Relaxed structures: Imma Zn2SnO4(100) [spinel (110)] on Imma SiB3(010)

1 cell of Zn2SnO4(100) on 1 of SiB3(010), with [010] along [001]; the film is strained by −0.6% and −3.5% in the plane and +2.3% along its normal. The learned potential PET-MAD placed the film on the substrate, for up to three pairs of terminations. DFT then relaxed up to 6 Å on each side of the interface, with the rest of the substrate held and the rest of the film rigid, and the same atoms of each slab alone.

The interface (96 B, 64 O, 32 Si, 16 Sn and 32 Zn atoms), relaxed in r2SCAN+rVV10:
240
Lattice="6.1996 0 0 0 8.3524 0 0 0 64" pbc="T T F"
Si 6.019 2.188 6.761
Si 3.727 2.213 7.166
Si 3.08 4.143 8.115
Si 6.197 0.407 8.157
B 3.143 0.926 8.649
B 6.157 3.218 8.645
B 6.153 4.951 8.814
B 3.129 7.538 8.781
B 1.695 0.028 9.119
B 1.396 4.169 9.125
B 4.74 4.168 9.227
B 4.545 8.35 9.225
B 0.944 5.649 10.037
B 2.117 6.888 10.026
B 2.136 1.465 10.069
B 4.071 1.456 10.13
B 0.97 2.712 10.067
B 5.23 2.706 10.146
B 5.238 5.648 10.102
B 4.059 6.876 10.093
B 1.428 4.192 10.944
B 1.664 8.346 10.937
B 4.812 4.184 11.032
B 4.476 8.328 11.027
B 3.067 0.897 11.491
B 0.03 3.274 11.491
B 0.025 5.107 11.493
B 3.06 7.417 11.481
Si 3.115 4.177 12.024
Si 6.176 8.349 12.02
Si 2.706 1.936 13.206
Si 0.394 2.24 13.206
Si 0.394 6.112 13.206
Si 2.706 6.417 13.206
Si 6.184 0 14.402
Si 3.116 4.176 14.402
B 3.084 0.926 14.928
B 0.016 3.25 14.928
B 0.016 5.103 14.928
B 3.084 7.426 14.928
B 4.488 0 15.408
B 4.812 4.176 15.408
B 1.681 0 15.473
B 1.419 4.176 15.473
B 4.062 1.463 16.322
B 5.237 2.713 16.322
B 5.237 5.639 16.322
B 4.062 6.89 16.322
B 2.137 1.463 16.362
B 0.963 2.713 16.362
B 0.963 5.639 16.362
B 2.137 6.89 16.362
B 4.519 0 17.211
B 4.781 4.176 17.211
B 1.712 0 17.276
B 1.388 4.176 17.276
B 3.116 0.926 17.756
B 6.184 3.25 17.756
B 6.184 5.103 17.756
B 3.116 7.426 17.756
Si 0.016 0 18.281
Si 3.084 4.176 18.281
Si 3.494 1.936 19.477
Si 5.806 2.24 19.477
Si 5.806 6.112 19.477
Si 3.494 6.417 19.477
Si 0.016 0 20.673
Si 3.084 4.176 20.673
B 3.116 0.926 21.199
B 6.184 3.25 21.199
B 6.184 5.103 21.199
B 3.116 7.426 21.199
B 1.712 0 21.679
B 4.519 0 21.744
B 1.388 4.176 21.679
B 4.781 4.176 21.744
B 2.137 1.463 22.593
B 4.062 1.463 22.633
B 0.963 2.713 22.593
B 5.237 2.713 22.633
B 0.963 5.639 22.593
B 5.237 5.639 22.633
B 2.137 6.89 22.593
B 4.062 6.89 22.633
B 1.681 0 23.482
B 4.488 0 23.547
B 1.419 4.176 23.482
B 4.812 4.176 23.547
B 3.084 0.926 24.027
B 0.016 3.25 24.027
B 0.016 5.103 24.027
B 3.084 7.426 24.027
Si 6.184 0 24.552
Si 3.116 4.176 24.552
Si 2.706 1.936 25.748
Si 0.394 2.24 25.748
Si 0.394 6.112 25.748
Si 2.706 6.417 25.748
Si 3.119 4.214 26.947
Si 6.177 8.321 26.955
B 3.1 0.893 27.442
B 6.193 3.293 27.426
B 6.197 5.143 27.501
B 3.106 7.374 27.507
B 1.408 4.199 27.976
B 4.802 4.211 27.988
B 1.7 8.311 27.972
B 4.484 8.341 27.994
B 2.137 1.452 28.821
B 4.021 1.484 28.842
B 0.985 2.711 28.782
B 5.217 2.717 28.801
B 0.967 5.623 28.942
B 2.139 6.872 28.941
B 5.255 5.633 28.975
B 4.062 6.894 28.962
B 1.645 0.011 29.732
B 4.476 0.072 29.797
B 1.433 4.125 29.758
B 4.815 4.106 29.812
B 0.043 3.108 30.189
B 3.016 0.899 30.274
B 0.063 5.02 30.385
B 3.076 7.504 30.38
Si 6.186 0.351 30.71
Si 3.061 4.251 30.928
O 0.077 2.043 31.226
Si 3.584 6.239 31.937
Sn 2.346 2.064 32.116
Si 5.921 6.175 32.072
O 0.12 7.81 32.105
Zn 4.897 3.291 32.372
O 3.921 1.94 33.601
O 0.275 5.957 33.744
O 3.344 6.438 33.699
O 1.179 1.896 33.77
Zn 0.373 3.656 33.928
Zn 3.512 0.172 34.038
Zn 0.404 0.832 35.159
Zn 3.442 2.991 35.214
O 1.844 4.147 35.218
Sn 1.867 6.136 35.188
Sn 4.986 6.068 35.237
O 2.051 8.113 35.323
O 4.987 8.083 35.281
O 5.102 4.076 35.353
O 0.355 6.12 36.604
O 3.434 6.075 36.592
Zn 0.372 4.043 36.83
O 0.359 1.925 36.902
O 3.455 1.904 36.906
Zn 3.467 8.127 36.859
Sn 1.909 1.918 38.306
Sn 5.008 1.919 38.308
O 1.785 3.938 38.307
O 5.131 3.938 38.306
Zn 3.458 4.943 38.306
Zn 0.358 7.245 38.307
O 2.031 8.25 38.307
O 4.886 8.251 38.306
O 0.36 1.909 39.712
O 3.457 1.926 39.713
Zn 0.359 4.007 39.837
Zn 3.458 8.181 39.836
O 0.36 6.104 39.961
O 3.458 6.084 39.962
Zn 0.358 0.767 41.366
Zn 3.458 3.069 41.367
O 1.786 4.075 41.366
O 5.131 4.074 41.367
Sn 1.908 6.095 41.368
Sn 5.009 6.094 41.366
O 2.031 8.114 41.366
O 4.885 8.114 41.367
O 0.357 6.102 42.773
O 3.46 6.085 42.772
Zn 0.358 4.005 42.896
Zn 3.459 8.183 42.897
O 0.358 1.908 43.022
O 3.46 1.928 43.021
Sn 1.909 1.918 44.426
Sn 5.008 1.919 44.428
O 1.785 3.938 44.428
O 5.131 3.938 44.426
Zn 3.458 4.943 44.426
Zn 0.358 7.245 44.427
O 2.031 8.25 44.427
O 4.886 8.251 44.426
O 0.36 1.909 45.832
O 3.457 1.926 45.833
Zn 0.359 4.007 45.957
Zn 3.458 8.181 45.956
O 0.36 6.104 46.081
O 3.458 6.084 46.082
Zn 0.358 0.767 47.487
Zn 3.458 3.069 47.487
O 1.786 4.075 47.486
O 5.131 4.074 47.487
Sn 1.908 6.095 47.489
Sn 5.009 6.094 47.486
O 2.031 8.114 47.486
O 4.885 8.114 47.488
O 0.357 6.102 48.893
O 3.46 6.085 48.892
Zn 0.358 4.005 49.017
Zn 3.459 8.183 49.017
O 0.358 1.908 49.142
O 3.46 1.928 49.142
Sn 1.909 1.918 50.546
Sn 5.008 1.919 50.549
O 1.785 3.938 50.548
O 5.131 3.938 50.547
Zn 3.458 4.943 50.547
Zn 0.358 7.245 50.547
O 2.031 8.25 50.547
O 4.886 8.251 50.547
O 0.362 1.945 51.924
O 3.456 1.933 51.956
Zn 3.46 8.137 52.022
Zn 0.368 4.023 52.081
O 3.429 6.037 52.206
O 0.374 6.08 52.238
Zn 0.334 0.803 53.533
O 1.982 8.12 53.497
O 4.909 8.098 53.522
O 5.152 4.054 53.638
Sn 4.974 6.06 53.596
Zn 3.486 3.006 53.708
O 1.826 4.093 53.74
Sn 1.919 6.11 53.677
Zn 3.367 0.058 54.888
O 3.479 6.384 55.008
Zn 0.468 3.751 55.133
O 0.322 6.102 55.058
O 0.476 1.712 55.182
O 3.56 1.874 55.306
Zn 5.781 7.189 56.312
Sn 5.183 1.907 56.477
O 5.708 3.729 56.829
O 4.973 0.104 57.262

The strained slab of Imma Zn2SnO4(100) [spinel (110)] alone (64 O, 16 Sn and 32 Zn atoms), relaxed in r2SCAN+rVV10:
112
Lattice="6.1996 0 0 0 8.3524 0 0 0 40.32" pbc="T T F"
O 1.841 3.734 7.329
O 2.579 0.126 7.751
Sn 2.035 1.935 8.107
Zn 2.642 4.995 8.294
O 0.419 1.972 9.279
O 3.521 2.151 9.404
Zn 3.542 0.11 9.45
O 3.38 6.103 9.527
O 0.338 5.826 9.579
Zn 0.225 3.788 9.709
O 4.888 8.114 10.841
Zn 0.348 0.857 10.891
Sn 4.976 6.098 10.91
O 2.011 8.154 10.946
Sn 1.832 6.152 10.988
Zn 3.393 3.048 11.061
O 1.77 4.117 11.063
O 5.041 4.091 11.088
O 3.433 6.127 12.345
O 0.288 6.172 12.38
Zn 3.425 8.18 12.507
O 0.315 1.926 12.634
Zn 0.318 4.077 12.569
O 3.421 1.907 12.668
Sn 1.868 1.936 14.04
Sn 4.968 1.937 14.042
O 1.745 3.956 14.042
O 5.091 3.956 14.04
Zn 3.417 4.961 14.041
Zn 0.318 7.263 14.041
O 1.991 8.268 14.041
O 4.845 8.269 14.04
O 0.32 1.927 15.446
O 3.416 1.944 15.447
Zn 0.319 4.025 15.571
Zn 3.417 8.199 15.57
O 0.319 6.122 15.696
O 3.417 6.102 15.696
Zn 0.318 0.785 17.101
Zn 3.417 3.087 17.101
O 1.745 4.093 17.101
O 5.09 4.092 17.102
Sn 1.868 6.113 17.103
Sn 4.968 6.112 17.1
O 1.991 8.133 17.101
O 4.845 8.132 17.102
O 0.317 6.12 18.507
O 3.419 6.103 18.506
Zn 0.318 4.023 18.631
Zn 3.418 8.201 18.631
O 0.317 1.926 18.756
O 3.419 1.946 18.756
Sn 1.868 1.936 20.16
Sn 4.968 1.937 20.163
O 1.745 3.956 20.162
O 5.091 3.956 20.161
Zn 3.417 4.961 20.161
Zn 0.318 7.263 20.161
O 1.991 8.268 20.162
O 4.845 8.269 20.161
O 0.32 1.927 21.567
O 3.416 1.944 21.567
Zn 0.319 4.025 21.691
Zn 3.417 8.199 21.691
O 0.319 6.122 21.816
O 3.417 6.102 21.817
Zn 0.318 0.785 23.221
Zn 3.417 3.087 23.221
O 1.745 4.093 23.221
O 5.09 4.092 23.222
Sn 1.868 6.113 23.223
Sn 4.968 6.112 23.22
O 1.991 8.133 23.221
O 4.845 8.132 23.222
O 0.317 6.12 24.627
O 3.419 6.103 24.627
Zn 0.318 4.023 24.751
Zn 3.418 8.201 24.751
O 0.317 1.926 24.877
O 3.419 1.946 24.876
Sn 1.868 1.936 26.28
Sn 4.968 1.937 26.283
O 1.745 3.956 26.282
O 5.091 3.956 26.281
Zn 3.417 4.961 26.281
Zn 0.318 7.263 26.282
O 1.991 8.268 26.282
O 4.845 8.269 26.281
O 0.321 1.963 27.658
O 3.415 1.952 27.69
Zn 0.328 4.041 27.816
Zn 3.419 8.155 27.757
O 3.388 6.055 27.94
O 0.333 6.098 27.972
O 1.941 8.138 29.232
Zn 0.293 0.821 29.268
Sn 4.933 6.078 29.33
O 4.868 8.116 29.257
Zn 3.445 3.024 29.442
O 5.111 4.072 29.372
Sn 1.878 6.128 29.411
O 1.786 4.111 29.475
Zn 3.326 0.076 30.623
O 3.438 6.402 30.742
O 0.281 6.12 30.793
O 0.436 1.73 30.916
Zn 0.428 3.769 30.868
O 3.519 1.892 31.04
Zn 5.74 7.207 32.046
Sn 5.142 1.925 32.212
O 5.667 3.747 32.564
O 4.933 0.122 32.996

The interface (96 B, 64 O, 32 Si, 16 Sn and 32 Zn atoms), relaxed in r2SCAN+rVV10:
240
Lattice="6.1996 0 0 0 8.3524 0 0 0 64" pbc="T T F"
Si 6.019 2.188 7.108
Si 3.727 2.213 7.513
Si 6.197 0.407 8.504
Si 3.08 4.143 8.462
B 3.143 0.926 8.997
B 6.157 3.218 8.992
B 3.129 7.538 9.128
B 6.153 4.951 9.161
B 1.695 0.028 9.467
B 1.396 4.169 9.472
B 4.74 4.168 9.575
B 4.545 8.35 9.572
B 2.136 1.465 10.416
B 0.97 2.712 10.414
B 0.944 5.649 10.385
B 5.238 5.648 10.449
B 2.117 6.888 10.374
B 4.059 6.876 10.441
B 4.071 1.456 10.477
B 5.23 2.706 10.493
B 1.428 4.192 11.291
B 1.664 8.346 11.284
B 4.812 4.184 11.38
B 4.476 8.328 11.374
B 3.067 0.897 11.838
B 0.03 3.274 11.838
B 0.025 5.107 11.84
B 3.06 7.417 11.828
Si 3.115 4.177 12.371
Si 6.176 8.349 12.367
Si 2.706 1.936 13.553
Si 0.394 2.24 13.553
Si 0.394 6.112 13.553
Si 2.706 6.417 13.553
Si 6.184 0 14.749
Si 3.116 4.176 14.749
B 3.084 0.926 15.275
B 0.016 3.25 15.275
B 0.016 5.103 15.275
B 3.084 7.426 15.275
B 1.681 0 15.82
B 4.488 0 15.755
B 1.419 4.176 15.82
B 4.812 4.176 15.755
B 2.137 1.463 16.709
B 4.062 1.463 16.669
B 0.963 2.713 16.709
B 5.237 2.713 16.669
B 0.963 5.639 16.709
B 5.237 5.639 16.669
B 2.137 6.89 16.709
B 4.062 6.89 16.669
B 1.712 0 17.623
B 4.519 0 17.558
B 1.388 4.176 17.623
B 4.781 4.176 17.558
B 3.116 0.926 18.103
B 6.184 3.25 18.103
B 6.184 5.103 18.103
B 3.116 7.426 18.103
Si 0.016 0 18.628
Si 3.084 4.176 18.628
Si 3.494 1.936 19.825
Si 5.806 2.24 19.825
Si 5.806 6.112 19.825
Si 3.494 6.417 19.825
Si 0.016 0 21.02
Si 3.084 4.176 21.02
B 3.116 0.926 21.546
B 6.184 3.25 21.546
B 6.184 5.103 21.546
B 3.116 7.426 21.546
B 1.712 0 22.026
B 1.388 4.176 22.026
B 4.519 0 22.091
B 4.781 4.176 22.091
B 2.137 1.463 22.94
B 0.963 2.713 22.94
B 0.963 5.639 22.94
B 2.137 6.89 22.94
B 4.062 1.463 22.98
B 5.237 2.713 22.98
B 5.237 5.639 22.98
B 4.062 6.89 22.98
B 1.681 0 23.829
B 1.419 4.176 23.829
B 4.488 0 23.894
B 4.812 4.176 23.894
B 3.084 0.926 24.374
B 0.016 3.25 24.374
B 0.016 5.103 24.374
B 3.084 7.426 24.374
Si 6.184 0 24.9
Si 3.116 4.176 24.9
Si 2.706 1.936 26.096
Si 0.394 2.24 26.096
Si 0.394 6.112 26.096
Si 2.706 6.417 26.096
Si 6.176 0.061 27.322
Si 3.108 4.115 27.271
B 0.006 5.032 27.735
B 3.085 7.482 27.805
B 3.069 0.988 27.902
B 6.192 3.17 27.854
B 4.473 0.071 28.343
B 1.409 4.115 28.315
B 4.794 4.137 28.271
B 1.682 0.036 28.406
B 0.967 5.63 29.098
B 5.242 5.653 29.071
B 4.084 6.903 29.146
B 2.137 6.874 29.189
B 0.943 2.699 29.339
B 5.204 2.718 29.311
B 2.135 1.451 29.387
B 4.018 1.472 29.361
B 4.758 4.264 30.046
B 1.384 4.228 30.083
B 4.521 8.316 30.144
B 1.703 8.278 30.2
B 6.188 5.127 30.443
B 3.133 7.287 30.628
B 6.155 3.391 30.655
B 3.09 0.769 30.882
Si 3.051 4.663 31.084
Si 0.007 8.227 31.188
Si 6.133 6.128 32.044
O 3.052 1.267 32.297
Si 3.957 6.473 32.438
O 6.156 0.938 32.555
Zn 6.193 3.428 32.635
Sn 4.545 1.108 33.835
Zn 3.075 4.191 33.798
O 4.153 7.441 33.788
Sn 1.52 1.03 33.913
O 1.419 3.052 34.015
O 4.734 3.106 33.995
Zn 0.475 5.987 34.163
O 1.624 7.465 34.27
O 6.073 1.009 35.287
O 3.094 1.128 35.296
Zn 6.155 3.013 35.604
Zn 3.048 7.375 35.607
O 3.055 5.181 35.651
O 6.195 5.121 35.755
Zn 3.078 2.138 37.041
O 4.503 7.215 37.013
Zn 6.176 8.268 36.999
O 1.406 3.139 37.085
O 4.731 3.168 37.087
Sn 1.538 5.167 37.112
Sn 4.607 5.186 37.067
O 1.619 7.202 37.125
O 3.068 5.178 38.475
O 6.171 5.195 38.474
Zn 6.17 3.097 38.599
Zn 3.069 7.275 38.598
O 3.069 1.02 38.724
O 6.171 1 38.723
Sn 1.52 1.009 40.13
Sn 4.62 1.01 40.128
O 1.397 3.029 40.128
O 4.742 3.03 40.129
Zn 3.069 4.035 40.129
Zn 6.169 6.337 40.129
O 1.643 7.342 40.128
O 4.497 7.343 40.13
O 3.071 1.019 41.534
O 6.168 1.002 41.535
Zn 6.169 3.099 41.658
Zn 3.07 7.274 41.659
O 3.071 5.176 41.784
O 6.169 5.196 41.784
Zn 3.069 2.161 43.189
O 1.397 3.166 43.19
O 4.743 3.166 43.188
Sn 1.52 5.186 43.188
Sn 4.619 5.185 43.191
O 1.643 7.206 43.189
O 4.497 7.205 43.188
Zn 6.169 8.211 43.189
O 3.068 5.178 44.595
O 6.171 5.195 44.594
Zn 6.17 3.097 44.719
Zn 3.069 7.275 44.718
O 3.069 1.02 44.844
O 6.171 1 44.844
Sn 4.62 1.01 46.248
O 1.397 3.029 46.248
O 4.742 3.03 46.249
Zn 3.069 4.035 46.249
Zn 6.169 6.337 46.249
O 1.643 7.342 46.249
O 4.497 7.343 46.25
Sn 1.52 1.009 46.251
O 3.071 1.019 47.654
O 6.168 1.002 47.655
Zn 6.169 3.099 47.779
Zn 3.07 7.274 47.779
O 3.071 5.176 47.904
O 6.169 5.196 47.904
Zn 3.069 2.161 49.309
O 1.397 3.166 49.31
O 4.743 3.166 49.309
Sn 1.52 5.186 49.308
Sn 4.619 5.185 49.311
O 1.643 7.206 49.31
O 4.497 7.205 49.309
Zn 6.169 8.211 49.309
O 3.068 5.178 50.715
O 6.171 5.195 50.715
Zn 6.17 3.097 50.839
Zn 3.069 7.275 50.839
O 3.069 1.02 50.965
O 6.171 1 50.964
Sn 1.52 1.017 52.347
Sn 4.62 1.018 52.345
O 1.404 3.04 52.379
O 4.733 3.04 52.377
Zn 3.069 4.1 52.442
Zn 6.17 6.25 52.419
O 1.625 7.335 52.37
O 4.514 7.335 52.368
O 3.071 0.963 53.734
O 6.169 1.016 53.733
Zn 3.071 7.167 53.842
Zn 6.171 3.128 54
O 6.171 5.255 54.124
O 3.07 5.183 54.168
Zn 3.072 2.407 55.029
Zn 6.169 8.046 55.123
O 1.424 3.115 55.418
O 4.721 3.116 55.42
O 1.643 7.325 55.476
O 4.496 7.323 55.477
Sn 1.48 5.113 55.658
Sn 4.66 5.111 55.659
Zn 3.071 7.33 56.71
O 3.07 5.418 56.934
O 6.17 5.383 56.892

The strained slab of Imma Zn2SnO4(100) [spinel (110)] alone (64 O, 16 Sn and 32 Zn atoms), relaxed in r2SCAN+rVV10:
112
Lattice="6.1996 0 0 0 8.3524 0 0 0 38.4" pbc="T T F"
O 3.063 1.208 7.023
O 6.163 1.228 6.984
Zn 6.163 3.157 7.182
Sn 1.553 0.952 8.264
Sn 4.573 0.952 8.264
O 1.387 3.148 8.434
O 4.74 3.148 8.434
O 1.611 7.315 8.508
O 4.516 7.315 8.508
Zn 3.063 3.863 8.812
Zn 6.163 6.605 8.925
O 6.163 1.02 9.756
O 3.063 1.097 9.793
Zn 3.064 7.311 9.923
Zn 6.163 3.002 10.071
O 6.162 5.143 10.191
O 3.064 5.197 10.189
Zn 3.063 2.081 11.505
O 1.409 3.169 11.547
O 4.717 3.169 11.548
O 1.623 7.221 11.537
O 4.503 7.221 11.538
Zn 6.163 8.299 11.479
Sn 1.514 5.2 11.575
Sn 4.613 5.2 11.577
O 3.062 5.185 12.955
O 6.165 5.202 12.955
Zn 6.163 3.104 13.079
Zn 3.063 7.282 13.079
O 3.062 1.027 13.205
O 6.164 1.007 13.204
Sn 1.513 1.016 14.611
Sn 4.613 1.017 14.608
O 1.39 3.036 14.609
O 4.736 3.037 14.61
Zn 3.063 4.042 14.61
Zn 6.162 6.344 14.609
O 1.636 7.349 14.609
O 4.49 7.35 14.61
O 3.065 1.026 16.015
O 6.161 1.009 16.015
Zn 6.162 3.106 16.139
Zn 3.064 7.281 16.139
O 3.064 5.183 16.264
O 6.162 5.203 16.265
Zn 3.063 2.168 17.669
O 1.39 3.174 17.67
O 4.736 3.173 17.669
Sn 1.513 5.193 17.669
Sn 4.613 5.192 17.671
O 1.636 7.213 17.67
O 4.49 7.212 17.669
Zn 6.162 8.219 17.67
O 3.062 5.185 19.076
O 6.165 5.202 19.075
Zn 6.163 3.104 19.2
Zn 3.063 7.282 19.199
O 3.062 1.027 19.325
O 6.164 1.007 19.324
Sn 1.513 1.016 20.731
Sn 4.613 1.017 20.729
O 1.39 3.036 20.729
O 4.736 3.037 20.73
Zn 3.063 4.042 20.73
Zn 6.162 6.344 20.729
O 1.636 7.349 20.729
O 4.49 7.35 20.73
O 3.065 1.026 22.135
O 6.161 1.009 22.136
Zn 6.162 3.106 22.259
Zn 3.064 7.281 22.26
O 3.064 5.183 22.384
O 6.162 5.203 22.385
Zn 3.063 2.168 23.789
O 1.39 3.174 23.791
O 4.736 3.173 23.789
Sn 1.513 5.193 23.789
Sn 4.613 5.192 23.791
O 1.636 7.213 23.79
O 4.49 7.212 23.789
Zn 6.162 8.219 23.79
O 3.062 5.185 25.196
O 6.165 5.202 25.195
Zn 6.163 3.104 25.32
Zn 3.063 7.282 25.319
O 3.062 1.027 25.445
O 6.164 1.007 25.444
Sn 1.514 1.024 26.828
Sn 4.613 1.025 26.826
O 4.507 7.342 26.849
O 1.397 3.047 26.859
O 4.727 3.047 26.858
Zn 3.062 4.107 26.922
Zn 6.163 6.257 26.899
O 1.618 7.342 26.851
O 3.064 0.97 28.214
O 6.162 1.023 28.213
Zn 3.064 7.174 28.322
Zn 6.165 3.136 28.481
O 3.063 5.19 28.649
O 6.164 5.262 28.605
Zn 3.066 2.414 29.51
Zn 6.162 8.053 29.603
O 1.417 3.123 29.898
O 4.714 3.123 29.9
O 1.637 7.332 29.957
O 4.489 7.33 29.957
Sn 1.474 5.12 30.139
Sn 4.654 5.118 30.139
Zn 3.064 7.337 31.191
O 3.063 5.425 31.415
O 6.163 5.39 31.373
